Relaxed crystal structures

Y2GeSe4 (Fd-3m), relaxed in r2SCAN+rVV10:
{"group": "Fd-3m", "origin": 2, "cell": {"a": 11.711}, "sites": [["Y", "16c", 0, 0, 0], ["Ge", "8b", 0.375, 0.375, 0.375], ["Se", "32e", 0.2437, 0.2437, 0.2437]]}

Sc2SnSe4 (Fd-3m), relaxed in r2SCAN+rVV10:
{"group": "Fd-3m", "origin": 2, "cell": {"a": 11.519}, "sites": [["Sc", "16c", 0, 0, 0], ["Sn", "8b", 0.375, 0.375, 0.375], ["Se", "32e", 0.2354, 0.2354, 0.2354]]}

Sc2GeTe4 (Fd-3m), relaxed in r2SCAN+rVV10:
{"group": "Fd-3m", "origin": 2, "cell": {"a": 12.134}, "sites": [["Sc", "16c", 0, 0, 0], ["Ge", "8b", 0.375, 0.375, 0.375], ["Te", "32e", 0.241, 0.241, 0.241]]}

Sc2SiSe4 (Fd-3m), relaxed in r2SCAN+rVV10:
{"group": "Fd-3m", "origin": 2, "cell": {"a": 11.1}, "sites": [["Sc", "16c", 0, 0, 0], ["Si", "8b", 0.375, 0.375, 0.375], ["Se", "32e", 0.2436, 0.2436, 0.2436]]}

Y2GeTe4 (Fd-3m), relaxed in r2SCAN+rVV10:
{"group": "Fd-3m", "origin": 2, "cell": {"a": 12.569}, "sites": [["Y", "16c", 0, 0, 0], ["Ge", "8b", 0.375, 0.375, 0.375], ["Te", "32e", 0.2444, 0.2444, 0.2444]]}
